Relaxed point defects in Ga3NO3 (Imm2)

Each is one defect in a periodic cell, named by the atoms that it adds and removes. Nearby atoms may have rearranged, and its site needn't be the most stable one. Unless it was free, the lattice is the bulk crystal's, which may come from another functional.

N in place of one Ga atom (Ga35N13O36, charge +1, atomic moments summing to 0.8 μB), loosely relaxed in r2SCAN+rVV10:
84
Lattice="-5.8398 0 8.2741 -5.8398 0 -8.2741 -2.9199 -8.8486 -4.137" pbc="T T T"
Ga -7.403 -5.888 -10.349
N -8.754 -7.286 -10.176
O -7.415 -5.856 -8.302
O -7.448 -2.849 -8.307
Ga -8.853 -7.298 -8.239
Ga -5.903 -5.915 -7.193
Ga -5.831 -0.003 -7.077
N -5.917 -7.697 -6.285
O -8.827 -7.381 -6.334
O -8.788 -4.283 -6.334
Ga -4.484 -2.966 -6.212
Ga -7.253 -2.937 -6.233
N -11.642 -7.475 -6.094
N -5.881 -4.365 -6.148
N -5.833 -1.567 -6.039
Ga -8.818 -5.885 -5.253
Ga -5.973 -7.451 -4.189
Ga -11.684 -7.379 -4.186
O -4.528 -6.005 -4.17
Ga -5.899 -4.466 -4.218
O -7.286 -3.014 -4.17
O -4.496 -2.997 -4.165
O -10.312 -5.883 -4.076
O -7.253 -5.949 -4.144
O -10.302 -2.956 -4.12
Ga -5.934 -1.554 -4.101
O -7.207 -0.002 -4.078
O -4.142 -0.002 -3.866
Ga -2.984 -2.938 -3.056
Ga -8.772 -2.953 -2.956
N -3.616 -0.002 -2.562
O -5.868 -4.569 -2.197
O -5.908 -1.472 -2.197
O -11.679 -7.267 -2.148
O -5.841 -7.27 -2.145
Ga -10.142 -5.898 -2.087
Ga -7.394 -5.908 -2.084
Ga -4.334 -5.916 -2.097
O -11.701 -4.541 -2.136
N -2.997 -1.156 -2.148
Ga -10.043 -0.002 -2.103
N -8.775 -7.277 -1.958
N -8.772 -4.53 -1.954
N -2.961 -4.488 -2.011
N -8.722 -1.378 -1.958
Ga -7.259 -0.002 -2.01
Ga -11.685 -2.971 -1.063
Ga -5.898 -2.968 -1.116
Ga -8.724 -7.362 -0.051
Ga -2.979 -4.388 -0.081
Ga -8.764 -1.473 -0.05
Ga -3.053 -1.402 -0.052
O -10.167 -5.928 0.025
O -7.381 -5.897 0.018
O -4.366 -5.84 -0.034
Ga -8.769 -4.436 -0.037
O -4.333 -2.904 -0.007
O -10.167 -0.002 0.011
O -7.378 -0.002 0.039
O -1.547 -0.002 -0.034
O -10.171 -2.954 0.065
O -7.392 -2.97 0.061
O -4.29 -0.002 0.121
Ga -5.852 -5.9 1.181
Ga -5.831 -0.002 1.173
O -8.731 -7.461 1.998
O -8.78 -4.312 2
O -8.759 -1.587 1.988
O -2.921 -1.583 1.992
Ga -7.221 -2.954 2.051
Ga -4.475 -2.945 2.053
N -5.852 -4.323 2.184
N -5.856 -1.575 2.179
Ga -8.567 -0.003 2.991
Ga -8.766 -5.881 3.074
Ga -2.9 -0.002 3.066
Ga -5.85 -4.417 4.101
Ga -5.805 -1.49 4.086
O -7.251 -5.899 4.202
O -7.247 -2.924 4.163
O -7.153 -0.002 4.24
O -4.43 -0.002 4.193
O -5.811 -1.391 6.135
Ga -7.145 -0.002 6.301

N in place of one Ga atom (Ga35N13O36, charge -1, atomic moments summing to 0.8 μB), loosely relaxed in r2SCAN+rVV10:
84
Lattice="-5.8398 0 8.2741 -5.8398 0 -8.2741 -2.9199 -8.8486 -4.137" pbc="T T T"
Ga -7.286 -5.762 -10.264
N -8.795 -7.407 -10.213
N -8.77 -7.61 -9.02
O -7.223 -5.719 -8.355
Ga -8.77 -4.55 -8.27
O -7.387 -2.938 -8.223
Ga -5.847 -0.169 -7.242
Ga -5.839 -5.895 -7.134
Ga -10.282 -8.767 -6.319
Ga -7.251 -8.783 -6.31
O -8.774 -4.349 -6.272
Ga -13.047 -8.844 -6.236
Ga -7.231 -2.983 -6.212
Ga -4.454 -2.972 -6.192
O -8.766 -7.559 -6.088
N -5.83 -7.457 -6.108
N -11.706 -7.443 -6.107
N -5.828 -4.344 -6.096
N -5.843 -1.612 -6.121
Ga -8.766 -5.953 -5.208
Ga -11.676 -7.374 -4.191
Ga -5.859 -7.383 -4.188
Ga -5.856 -4.41 -4.189
O -7.236 -2.976 -4.159
Ga -5.85 -1.405 -4.209
O -13.074 -8.847 -4.148
O -10.331 -8.843 -4.088
O -10.313 -5.888 -4.072
O -7.223 -5.9 -4.075
O -4.457 -2.997 -4.137
O -10.288 -2.927 -4.143
O -7.402 -0.211 -4.104
O -4.28 -0.243 -4.094
O -4.438 -5.934 -4.02
Ga -8.763 -8.846 -2.994
Ga -8.742 -2.919 -2.987
Ga -2.95 -2.937 -2.968
O -11.642 -4.473 -2.182
O -5.893 -4.486 -2.177
O -5.849 -1.371 -2.172
O -11.741 -7.256 -2.145
O -5.804 -7.258 -2.144
Ga -10.13 -5.889 -2.086
Ga -7.404 -5.889 -2.088
Ga -1.569 -0.006 -2.097
N -8.769 -7.274 -1.975
Ga -4.409 -5.77 -1.989
N -8.768 -4.503 -1.978
N -2.927 -4.547 -1.966
N -8.748 -1.355 -1.959
N -2.941 -1.371 -1.956
Ga -5.841 -2.914 -1.083
Ga -11.692 -2.936 -1.049
O -4.473 -5.718 -0.075
Ga -8.764 -4.428 -0.058
Ga -8.729 -1.47 -0.065
Ga -2.962 -1.494 -0.065
O -10.123 -8.842 0.041
O -7.407 -8.839 0.041
Ga -8.767 -7.361 -0.047
O -10.137 -5.898 -0.014
O -7.398 -5.899 -0.009
O -7.368 -2.964 0.046
O -4.322 -2.95 0.042
O -4.283 -0.002 0.046
O -1.539 -0.003 -0.012
O -10.15 -2.954 0.055
Ga -5.855 -5.878 1.142
O -8.767 -7.477 1.997
O -8.758 -4.34 1.991
Ga -4.475 -2.958 2.04
O -8.752 -1.613 1.951
O -2.939 -1.616 1.955
Ga -7.225 -2.95 2.058
N -5.865 -4.325 2.193
N -5.849 -1.571 2.164
Ga -8.725 -0.035 3.044
Ga -2.968 -0.038 3.036
Ga -8.769 -5.909 3.092
Ga -5.836 -4.402 4.091
Ga -5.842 -1.479 4.086
O -7.243 -2.942 4.151
O -7.258 -5.921 4.258
O -5.845 -1.36 6.131

N in place of one Ga atom (Ga35N13O36, charge -3, atomic moments summing to 0.7 μB), loosely relaxed in r2SCAN+rVV10:
84
Lattice="-5.8398 0 8.2741 -5.8398 0 -8.2741 -2.9199 -8.8486 -4.137" pbc="T T T"
Ga -7.361 -5.896 -10.35
N -8.739 -7.275 -10.226
Ga -8.754 -7.379 -8.297
O -7.341 -5.893 -8.301
O -7.303 -2.872 -8.327
Ga -5.873 -5.896 -7.095
Ga -5.862 -0.001 -7.094
O -8.749 -4.023 -6.488
O -8.752 -7.716 -6.444
Ga -7.234 -2.953 -6.259
Ga -7.237 -8.822 -6.244
Ga -4.461 -8.84 -6.224
Ga -4.471 -2.971 -6.225
N -11.686 -7.501 -6.075
N -5.814 -7.473 -6.131
N -5.833 -4.32 -6.128
N -5.845 -1.591 -6.121
N -10.192 -5.487 -4.802
O -7.229 -8.821 -4.165
O -4.434 -8.814 -4.16
Ga -5.86 -7.334 -4.211
Ga -5.868 -4.457 -4.208
O -7.225 -2.964 -4.158
O -4.44 -2.977 -4.154
O -10.278 -2.825 -4.165
Ga -5.851 -1.503 -4.196
O -4.414 -0.076 -4.152
Ga -11.683 -7.482 -4.149
O -4.361 -5.894 -4.096
O -7.257 -0.052 -4.143
O -7.042 -5.899 -3.978
O -10.011 -6.488 -3.885
Ga -8.75 -8.793 -3.015
Ga -8.754 -2.983 -3.025
Ga -2.927 -2.942 -2.973
O -11.638 -4.558 -2.176
O -5.848 -1.462 -2.201
O -11.69 -7.321 -2.112
O -5.782 -7.261 -2.121
Ga -7.365 -5.907 -2.126
Ga -4.286 -5.895 -2.071
O -5.797 -4.53 -2.116
Ga -10.111 -0.025 -2.096
Ga -7.344 -0.003 -2.1
Ga -10.109 -5.952 -2.018
N -8.765 -4.539 -1.978
N -2.893 -4.514 -1.964
N -8.747 -1.399 -2.011
N -2.925 -1.352 -1.996
N -8.696 -7.311 -1.881
Ga -5.845 -8.823 -1.093
Ga -11.639 -2.954 -1.129
Ga -5.852 -2.964 -1.095
Ga -8.71 -4.468 -0.052
Ga -8.763 -1.524 -0.108
Ga -2.919 -1.437 -0.074
Ga -8.684 -7.338 0.001
O -10.136 -5.907 0.024
O -7.325 -5.893 0.044
O -4.284 -5.891 0.005
Ga -2.901 -4.398 -0.044
O -10.131 -2.97 0.027
O -7.398 -2.96 0.007
O -4.331 -2.868 -0.037
O -7.388 -0.141 0.011
O -10.164 -0.047 0.012
O -7.351 -8.836 0.063
Ga -5.707 -5.88 1.272
O -2.924 -1.457 1.918
O -8.736 -7.483 1.991
O -8.765 -4.322 1.972
Ga -7.231 -2.875 2.015
Ga -4.447 -2.92 1.987
O -8.768 -1.615 1.972
N -5.921 -4.213 2.052
N -5.834 -1.525 2.135
Ga -8.709 -5.891 3.059
Ga -8.734 -0.045 3.07
Ga -5.807 -4.348 4.008
Ga -5.819 -1.439 4.045
O -7.224 -2.924 4.141
O -7.177 -5.918 4.185
O -7.206 -0.003 4.186
O -5.822 -1.348 6.1

Ga in place of one O atom (Ga37N12O35, charge +1), loosely relaxed in r2SCAN+rVV10:
84
Lattice="-5.8398 0 8.2741 -5.8398 0 -8.2741 -2.9199 -8.8486 -4.137" pbc="T T T"
Ga -7.332 -5.9 -10.311
N -8.655 -7.377 -10.115
O -7.408 -5.893 -8.237
O -7.353 -2.899 -8.212
Ga -8.999 -7.254 -8.109
Ga -5.884 0 -7.212
Ga -5.831 -5.875 -7.134
O -8.739 -4.288 -6.306
N -5.877 -7.476 -6.168
O -8.845 -7.44 -6.178
Ga -7.208 -2.925 -6.209
Ga -4.412 -2.949 -6.174
N -11.715 -7.465 -6.084
N -5.831 -4.288 -6.108
N -5.735 -1.472 -5.977
Ga -8.753 -5.825 -5.178
Ga -4.577 0 -4.887
Ga -5.865 -7.389 -4.238
Ga -11.687 -7.328 -4.197
Ga -5.81 -4.458 -4.196
O -7.201 -5.895 -4.095
O -4.433 -5.95 -4.075
O -10.275 -5.82 -4.117
O -7.298 -3.006 -4.135
O -4.489 -2.956 -4.1
O -10.283 -2.941 -4.14
Ga -6.079 -1.595 -3.971
O -7.363 0 -4.026
Ga -2.911 -2.974 -2.997
Ga -8.81 -2.956 -2.939
O -11.562 -7.104 -2.279
O -5.797 -7.274 -2.172
O -5.819 -4.561 -2.169
O -11.684 -4.483 -2.151
Ga -4.356 0 -2.175
Ga -10.095 -5.861 -2.123
Ga -7.358 -5.899 -2.077
Ga -4.288 -5.924 -2.073
Ga -10.168 0 -2.059
Ga -1.568 0 -2.149
N -8.733 -7.283 -1.987
N -2.911 -4.561 -1.971
N -8.737 -4.524 -1.958
O -5.925 -1.409 -2.042
N -2.957 -1.373 -2.031
Ga -7.436 -0.001 -1.988
N -8.795 -1.384 -1.947
Ga -11.672 -2.931 -1.081
Ga -5.833 -3.024 -1.041
Ga -8.711 -7.358 -0.053
Ga -2.89 -4.392 -0.059
Ga -8.767 -1.522 -0.06
Ga -2.946 -1.46 -0.101
O -10.146 -5.91 -0.011
O -7.363 -5.908 -0.003
O -4.379 -5.844 0.002
Ga -8.781 -4.449 -0.037
O -7.355 -3.029 0.02
O -4.281 -2.954 0.042
O -10.162 0 0.013
O -4.3 0 -0.044
O -1.552 0 -0.04
O -10.175 -2.965 0.066
O -7.402 -0.001 0.062
Ga -5.785 0 1.126
Ga -5.89 -5.894 1.198
O -8.642 -1.745 1.858
O -8.771 -7.487 1.991
O -8.764 -4.366 1.986
Ga -7.175 -2.988 2.014
O -2.877 -1.575 1.965
Ga -4.439 -2.951 2.06
N -5.813 -1.566 2.15
N -5.817 -4.326 2.178
Ga -8.307 0 2.764
Ga -8.752 -5.918 3.056
Ga -2.966 0 3.05
Ga -5.862 -4.4 4.1
O -7.226 -2.939 4.126
Ga -5.791 -1.491 4.084
O -7.255 -5.885 4.203
O -7.069 0 4.174
O -4.438 0 4.199
O -5.851 -1.362 6.128

Ga in place of one O atom (Ga37N12O35, charge +3), loosely relaxed in r2SCAN+rVV10:
84
Lattice="-5.8398 0 8.2741 -5.8398 0 -8.2741 -2.9199 -8.8486 -4.137" pbc="T T T"
Ga -7.406 -5.857 -10.311
N -8.68 -7.364 -10.158
Ga -7.187 -8.834 -9.318
O -7.431 -5.892 -8.26
O -10.168 -8.847 -8.195
Ga -8.936 -7.258 -8.206
O -7.379 -2.926 -8.207
Ga -5.928 -0.001 -7.223
Ga -5.856 -5.882 -7.148
O -8.786 -7.487 -6.269
O -8.792 -4.322 -6.292
N -5.844 -7.462 -6.174
Ga -7.258 -2.958 -6.212
Ga -4.483 -2.988 -6.174
N -11.677 -7.466 -6.075
N -5.882 -4.318 -6.097
N -5.764 -1.486 -6.024
Ga -8.794 -5.879 -5.187
Ga -5.839 -7.356 -4.258
Ga -11.726 -7.361 -4.172
Ga -5.874 -4.452 -4.176
O -7.258 -5.938 -4.067
O -4.459 -5.923 -4.069
O -7.299 -2.983 -4.15
O -4.51 -2.957 -4.123
O -10.302 -2.946 -4.138
Ga -6.01 -1.586 -4.074
O -10.322 -5.903 -4.045
Ga -2.937 -2.966 -3.011
Ga -8.793 -2.958 -2.945
O -5.858 -7.269 -2.161
O -5.872 -4.527 -2.155
Ga -4.266 0 -2.223
O -11.718 -7.413 -2.1
Ga -10.153 -5.851 -2.054
Ga -7.392 -5.91 -2.065
Ga -4.34 -5.889 -2.073
O -11.698 -4.553 -2.119
O -5.864 -1.36 -2.133
Ga -10.136 -0.001 -2.058
Ga -1.546 0 -2.111
N -8.876 -7.377 -1.955
N -8.757 -4.538 -1.952
N -2.964 -4.53 -1.96
N -2.924 -1.385 -2.036
Ga -7.404 -0.001 -2.036
N -8.757 -1.384 -1.939
Ga -11.682 -2.954 -1.051
Ga -5.872 -2.969 -1.051
Ga -2.92 -1.492 -0.12
O -4.227 0.001 -0.121
Ga -8.716 -7.348 0.033
O -10.144 -5.897 -0.008
O -7.383 -5.906 -0.001
O -4.383 -5.863 -0.012
Ga -8.777 -4.424 -0.032
Ga -2.955 -4.395 -0.039
Ga -8.806 -1.49 -0.036
O -10.176 -0.001 0.008
O -1.568 0 -0.041
O -10.168 -2.95 0.098
O -7.4 -2.949 0.089
O -4.339 -2.91 0.069
O -7.379 0 0.135
Ga -5.604 0 0.997
Ga -5.877 -5.891 1.194
O -8.743 -7.47 2.031
O -8.778 -4.3 2.017
O -2.938 -1.579 1.975
O -8.791 -1.453 2.028
Ga -7.234 -2.997 2.081
Ga -4.472 -2.94 2.072
N -5.838 -4.311 2.186
N -5.954 -1.472 2.182
Ga -7.508 -0.005 2.417
Ga -8.762 -5.896 3.086
Ga -2.927 0 3.07
Ga -5.858 -4.426 4.106
O -7.223 -2.953 4.13
O -7.248 -5.902 4.237
Ga -5.794 -1.503 4.171
O -7.093 -0.002 4.249
O -4.425 0 4.204
O -5.824 -1.38 6.168

Ga in place of one O atom (Ga37N12O35, charge +5), loosely relaxed in r2SCAN+rVV10:
84
Lattice="-5.8398 0 8.2741 -5.8398 0 -8.2741 -2.9199 -8.8486 -4.137" pbc="T T T"
Ga -7.409 -5.816 -10.306
N -8.575 -7.439 -10.127
O -7.442 -5.9 -8.276
Ga -8.951 -7.243 -8.23
O -7.372 -2.916 -8.193
Ga -5.87 -5.89 -7.167
Ga -6.17 -0.001 -7.233
O -8.781 -7.503 -6.303
O -8.807 -4.339 -6.3
N -5.904 -7.472 -6.19
Ga -7.311 -3.025 -6.199
Ga -4.489 -3.033 -6.169
N -11.701 -7.471 -6.077
N -5.901 -4.323 -6.101
N -5.657 -1.411 -5.99
Ga -8.797 -5.887 -5.187
Ga -5.856 -7.311 -4.263
Ga -11.667 -7.34 -4.191
Ga -5.883 -4.45 -4.179
O -7.315 -2.981 -4.168
O -7.265 -5.934 -4.059
O -4.452 -5.932 -4.056
O -10.297 -2.951 -4.128
O -4.523 -2.949 -4.139
Ga -6.031 -1.606 -4.093
O -7.219 0 -4.065
O -10.305 -5.904 -4.035
Ga -2.95 -2.959 -3.03
Ga -8.803 -2.963 -2.937
O -5.821 -7.262 -2.153
O -5.887 -4.509 -2.164
O -5.861 -1.346 -2.166
O -11.641 -7.441 -2.09
Ga -4.392 -5.823 -2.062
O -11.688 -4.561 -2.097
N -2.984 -1.377 -2.053
Ga -10.156 0 -2.063
Ga -7.429 0 -2.062
Ga -1.597 0 -2.135
Ga -7.398 -5.915 -2.047
Ga -10.133 -5.844 -2.035
N -2.982 -4.527 -1.964
Ga -4.338 0 -2.012
N -8.862 -7.379 -1.933
N -8.747 -4.532 -1.936
N -8.781 -1.378 -1.94
Ga -11.657 -2.954 -1.028
Ga -5.877 -2.962 -1.049
Ga -8.747 -1.509 -0.054
Ga -2.936 -1.538 -0.126
O -4.225 0 -0.07
O -1.666 0 -0.1
O -10.138 -5.897 0.014
O -7.378 -5.898 0.009
O -4.396 -5.868 -0.031
Ga -8.769 -4.425 -0.016
Ga -2.962 -4.4 -0.042
Ga -8.695 -7.33 0.068
O -10.142 -2.935 0.129
O -7.385 -2.945 0.102
O -4.345 -2.915 0.078
O -7.354 0 0.063
O -10.183 0 0.196
Ga -5.639 0 0.999
Ga -5.883 -5.886 1.2
O -8.768 -4.288 2.04
O -2.901 -1.587 1.984
O -8.722 -1.408 2.048
O -8.753 -7.478 2.07
Ga -7.212 -3.006 2.102
Ga -4.477 -2.934 2.091
N -5.826 -4.318 2.201
N -5.942 -1.47 2.204
Ga -10.04 0 2.24
Ga -7.424 -0.001 2.505
Ga -8.737 -5.895 3.109
Ga -2.936 0 3.085
Ga -5.849 -4.424 4.121
O -7.218 -2.952 4.151
Ga -5.776 -1.52 4.205
O -4.42 0 4.216
O -7.222 -5.914 4.266
O -7.059 0 4.297
O -5.832 -1.371 6.207

Ga in place of one O atom (Ga37N12O35, charge -1), loosely relaxed in r2SCAN+rVV10:
84
Lattice="-5.8398 0 8.2741 -5.8398 0 -8.2741 -2.9199 -8.8486 -4.137" pbc="T T T"
Ga -7.375 -5.867 -10.377
N -8.757 -7.273 -10.331
Ga -8.759 -7.457 -8.491
O -7.243 -5.705 -8.42
O -7.378 -2.91 -8.25
Ga -5.846 -0.01 -7.176
Ga -5.892 -5.889 -7.136
Ga -8.743 -7.255 -6.262
O -8.768 -4.106 -6.282
Ga -7.218 -2.936 -6.252
Ga -13.02 -8.829 -6.218
Ga -4.499 -8.835 -6.232
Ga -4.467 -2.985 -6.239
N -5.832 -1.592 -6.178
N -11.552 -7.481 -6.116
N -5.978 -7.49 -6.138
N -5.851 -4.338 -6.111
Ga -8.765 -5.53 -4.958
Ga -5.847 -1.535 -4.257
O -13.059 -8.83 -4.171
O -4.457 -8.82 -4.194
Ga -11.604 -7.371 -4.189
Ga -5.915 -7.379 -4.207
Ga -5.816 -4.422 -4.19
O -7.258 -2.998 -4.172
O -4.432 -3 -4.191
O -7.293 -0.171 -4.169
O -4.38 -0.19 -4.184
O -4.457 -5.935 -4.124
O -10.28 -2.924 -4.123
O -7.153 -5.816 -3.964
O -10.375 -5.784 -3.949
Ga -8.757 -8.834 -2.972
Ga -8.752 -2.957 -2.965
Ga -2.93 -2.971 -3.001
O -5.841 -7.281 -2.156
O -5.834 -4.57 -2.168
O -11.687 -4.47 -2.16
O -5.84 -1.661 -2.23
O -11.681 -7.271 -2.149
Ga -4.314 -5.894 -2.102
Ga -7.326 -0.221 -2.103
Ga -4.345 -0.239 -2.124
N -8.766 -7.262 -1.959
Ga -10.162 -5.877 -2.017
Ga -7.362 -5.903 -2.031
N -2.935 -4.524 -2.012
N -2.886 -1.418 -1.971
N -8.75 -4.521 -1.948
N -8.785 -1.409 -1.942
Ga -11.695 -2.93 -1.078
Ga -5.823 -3.087 -1.037
O -4.443 -5.718 -0.127
Ga -2.926 -4.442 -0.065
Ga -8.762 -7.368 -0.046
O -10.146 -5.906 0.026
O -7.372 -5.911 0.032
Ga -8.755 -4.44 -0.033
O -10.15 -2.962 0.038
O -4.303 -2.926 0.045
Ga -8.776 -1.481 -0.026
Ga -2.908 -1.464 -0.043
O -10.147 -8.838 0.052
O -7.375 -8.832 0.066
O -7.367 -2.981 0.059
O -7.423 -0.051 0.105
O -4.274 -0.038 0.074
Ga -5.797 -5.878 1.164
O -2.922 -1.536 1.95
O -8.761 -7.484 1.979
O -8.756 -4.335 1.98
Ga -4.463 -2.898 2.045
O -8.755 -1.635 1.965
Ga -7.207 -2.95 2.053
N -5.829 -4.31 2.183
N -5.847 -1.553 2.191
Ga -8.726 -0.036 3.013
Ga -2.954 -0.01 3.03
Ga -8.761 -5.907 3.062
Ga -5.868 -4.381 4.102
O -7.238 -2.93 4.13
Ga -5.836 -1.471 4.107
O -7.221 -5.908 4.158
O -5.836 -1.349 6.117

Ga in place of one O atom (Ga37N12O35, charge -3), loosely relaxed in r2SCAN+rVV10:
84
Lattice="-5.8398 0 8.2741 -5.8398 0 -8.2741 -2.9199 -8.8486 -4.137" pbc="T T T"
Ga -8.761 -8.841 -11.156
Ga -7.397 -5.899 -10.268
N -8.754 -7.295 -10.108
Ga -8.759 -7.423 -8.153
O -7.363 -5.86 -8.211
O -7.364 -2.946 -8.227
Ga -5.813 -5.901 -7.108
O -8.783 -4.241 -6.298
Ga -13.143 -8.838 -6.186
Ga -7.219 -2.99 -6.198
Ga -4.455 -3.012 -6.209
N -5.665 -7.459 -6.108
N -11.851 -7.431 -6.089
N -5.832 -4.355 -6.088
N -5.829 -1.629 -6.126
Ga -8.748 -7.965 -5.576
Ga -8.764 -5.778 -5.159
O -4.233 -0.163 -4.339
O -7.425 -0.149 -4.317
Ga -5.823 -7.357 -4.192
Ga -11.706 -7.328 -4.176
O -4.38 -3.059 -4.177
O -7.27 -3.038 -4.177
Ga -5.838 -1.513 -4.235
O -13.157 -8.84 -4.126
O -4.399 -5.93 -4.056
Ga -5.797 -4.42 -4.142
O -10.311 -2.912 -4.136
O -10.408 -5.776 -4.006
O -7.115 -5.826 -4.01
O -6.834 -8.831 -3.47
O -10.717 -8.826 -3.418
Ga -8.76 -8.775 -3.123
Ga -2.918 -2.977 -2.969
Ga -8.76 -2.936 -2.998
O -5.829 -1.707 -2.381
Ga -7.639 -0.013 -2.428
Ga -4.035 -0.032 -2.446
O -11.729 -7.069 -2.06
O -5.786 -7.12 -2.063
Ga -10.151 -5.85 -2.072
Ga -7.36 -5.876 -2.078
O -5.802 -4.551 -2.115
O -11.714 -4.44 -2.126
N -8.763 -7.233 -1.993
Ga -4.288 -5.922 -2.003
N -8.753 -4.491 -1.975
Ga -1.45 -0.009 -2.044
N -2.924 -4.528 -1.926
N -8.851 -1.378 -1.949
N -2.828 -1.4 -1.949
Ga -5.831 -2.975 -1.11
Ga -11.692 -2.916 -1.062
Ga -8.76 -7.365 -0.092
Ga -8.749 -4.422 -0.064
O -7.388 -8.841 -0.004
O -10.139 -5.871 -0.009
O -7.373 -5.872 -0.006
Ga -2.932 -4.432 -0.007
O -10.157 -2.955 0.032
O -7.37 -2.936 0.018
O -4.315 -2.927 0.028
Ga -8.792 -1.458 -0.032
Ga -2.895 -1.457 -0.027
O -1.44 -0.003 0.008
O -4.324 -5.865 0.064
Ga -5.865 -5.873 1.178
O -8.759 -7.477 1.934
O -8.748 -4.393 1.947
Ga -7.212 -2.946 2.022
Ga -4.473 -2.928 2.037
O -8.794 -1.804 1.995
O -2.879 -1.743 2.004
N -5.849 -1.542 2.101
N -5.853 -4.305 2.183
Ga -8.576 -0.022 2.738
Ga -3.089 -0.019 2.77
Ga -8.765 -5.926 3.054
Ga -5.841 -1.439 4.018
Ga -5.887 -4.373 4.118
O -7.233 -2.925 4.141
O -7.21 0 4.121
O -7.281 -5.877 4.221
O -5.838 -1.358 6.097

Ga in place of one O atom (Ga37N12O35, charge +2, atomic moments summing to 0.8 μB), loosely relaxed in r2SCAN+rVV10:
84
Lattice="-5.8398 0 8.2741 -5.8398 0 -8.2741 -2.9199 -8.8486 -4.137" pbc="T T T"
Ga -7.346 -5.884 -10.318
N -8.654 -7.38 -10.124
O -7.423 -5.899 -8.245
O -7.359 -2.907 -8.213
Ga -8.979 -7.232 -8.139
Ga -5.902 0 -7.237
Ga -5.84 -5.883 -7.138
O -8.756 -4.306 -6.31
O -8.811 -7.466 -6.221
N -5.871 -7.472 -6.155
Ga -7.231 -2.95 -6.219
Ga -4.426 -2.966 -6.181
N -11.698 -7.465 -6.094
N -5.842 -4.295 -6.109
N -5.734 -1.469 -5.987
Ga -8.759 -5.842 -5.182
Ga -4.561 0 -5.008
Ga -5.863 -7.378 -4.225
Ga -11.69 -7.331 -4.203
Ga -5.834 -4.464 -4.194
O -7.303 -3.006 -4.15
O -10.281 -5.851 -4.104
O -7.219 -5.909 -4.082
O -4.439 -5.943 -4.076
O -4.503 -2.95 -4.109
O -10.29 -2.947 -4.137
Ga -6.059 -1.617 -4.002
O -7.292 0 -4.032
Ga -2.92 -2.966 -3.001
Ga -8.809 -2.962 -2.946
O -5.803 -7.271 -2.162
O -11.59 -7.154 -2.247
O -5.837 -4.543 -2.173
Ga -10.11 -5.858 -2.105
Ga -7.372 -5.901 -2.068
Ga -4.311 -5.899 -2.082
O -11.685 -4.502 -2.145
O -5.891 -1.383 -2.085
Ga -10.153 0 -2.068
Ga -4.331 0 -2.111
Ga -1.561 0 -2.126
N -8.771 -7.299 -1.965
N -2.922 -4.554 -1.971
N -8.744 -4.524 -1.955
N -8.778 -1.384 -1.958
N -2.951 -1.377 -2.017
Ga -7.424 0 -2.001
Ga -11.672 -2.938 -1.077
Ga -5.839 -3.007 -1.045
Ga -2.914 -4.385 -0.057
Ga -8.77 -1.518 -0.067
Ga -2.943 -1.471 -0.088
Ga -8.708 -7.354 -0.026
O -10.148 -5.905 -0.006
O -7.37 -5.902 0.001
O -4.384 -5.843 -0.013
Ga -8.779 -4.441 -0.036
O -7.361 -2.999 0.032
O -10.16 0 0.013
O -4.296 0 -0.039
O -1.564 0 -0.039
O -10.172 -2.956 0.071
O -4.299 -2.94 0.054
O -7.402 0 0.074
Ga -5.767 0 1.119
Ga -5.889 -5.887 1.192
O -8.671 -1.696 1.89
O -8.761 -7.485 2.003
O -8.765 -4.348 1.992
Ga -7.19 -2.991 2.032
O -2.883 -1.577 1.975
Ga -4.451 -2.948 2.068
N -5.825 -4.324 2.183
N -5.851 -1.55 2.172
Ga -8.13 -0.001 2.69
Ga -8.752 -5.911 3.06
Ga -2.94 0 3.062
Ga -5.859 -4.408 4.101
O -7.228 -2.944 4.131
Ga -5.788 -1.495 4.111
O -7.252 -5.893 4.208
O -7.079 0 4.211
O -4.424 0 4.197
O -5.84 -1.364 6.14
